Relaxed structures: R-3m Bi2Se3(0001) on P-3m1 BaMg2Sb2(0001)

4 cells of Bi2Se3(0001) on 3 of BaMg2Sb2(0001), with [11-20] along [1-100]; the film is strained by −0.3% and −0.3% in the plane and +0.4% along its normal. The learned potential PET-MAD placed the film on the substrate, for up to three pairs of terminations. DFT then relaxed up to 6 Å on each side of the interface, with the rest of the substrate held and the rest of the film rigid, and the same atoms of each slab alone.

The strained slab of R-3m Bi2Se3(0001) alone (24 Bi and 36 Se atoms), relaxed in r2SCAN+rVV10:
60
Lattice="0 8.2721 0 -7.1638 -4.136 0 0 0 40.32" pbc="T T F"
Se -4.77 -0.023 6.916
Se -1.188 2.045 6.916
Se -4.77 4.113 6.916
Se -1.188 6.181 6.916
Bi -7.16 -0.024 8.462
Bi -3.578 2.044 8.462
Bi -7.16 4.112 8.462
Bi -3.578 6.18 8.462
Se -5.964 -2.096 10.402
Se -2.382 -0.028 10.402
Se -5.964 2.04 10.402
Se -2.382 4.108 10.402
Bi -4.772 -0.03 12.326
Bi -1.19 2.038 12.326
Bi -4.772 4.106 12.326
Bi -1.19 6.174 12.326
Se -7.16 -0.03 13.892
Se -3.579 2.038 13.892
Se -7.16 4.106 13.892
Se -3.578 6.174 13.892
Se -5.966 -2.098 16.651
Se -2.385 -0.03 16.651
Se -5.966 2.038 16.651
Se -2.385 4.106 16.651
Bi -4.772 -0.03 18.216
Bi -1.19 2.038 18.216
Bi -4.772 4.106 18.216
Bi -1.19 6.174 18.216
Se -7.16 -0.03 20.16
Se -3.578 2.038 20.16
Se -7.16 4.106 20.16
Se -3.578 6.174 20.16
Bi -5.966 -2.098 22.104
Bi -2.385 -0.03 22.104
Bi -5.966 2.038 22.104
Bi -2.385 4.106 22.104
Se -4.772 -0.03 23.669
Se -1.19 2.038 23.669
Se -4.772 4.106 23.669
Se -1.19 6.174 23.669
Se -7.16 -0.03 26.428
Se -3.578 2.038 26.428
Se -7.16 4.106 26.428
Se -3.578 6.174 26.428
Bi -5.966 -2.098 27.994
Bi -2.385 -0.03 27.994
Bi -5.966 2.038 27.994
Bi -2.385 4.106 27.994
Se -4.768 -0.032 29.916
Se -1.187 2.036 29.916
Se -4.768 4.104 29.916
Se -1.187 6.172 29.916
Bi -7.16 -0.032 31.858
Bi -3.578 2.036 31.858
Bi -7.16 4.104 31.858
Bi -3.578 6.172 31.858
Se -5.963 -2.102 33.404
Se -2.381 -0.034 33.404
Se -5.963 2.034 33.404
Se -2.381 4.103 33.404
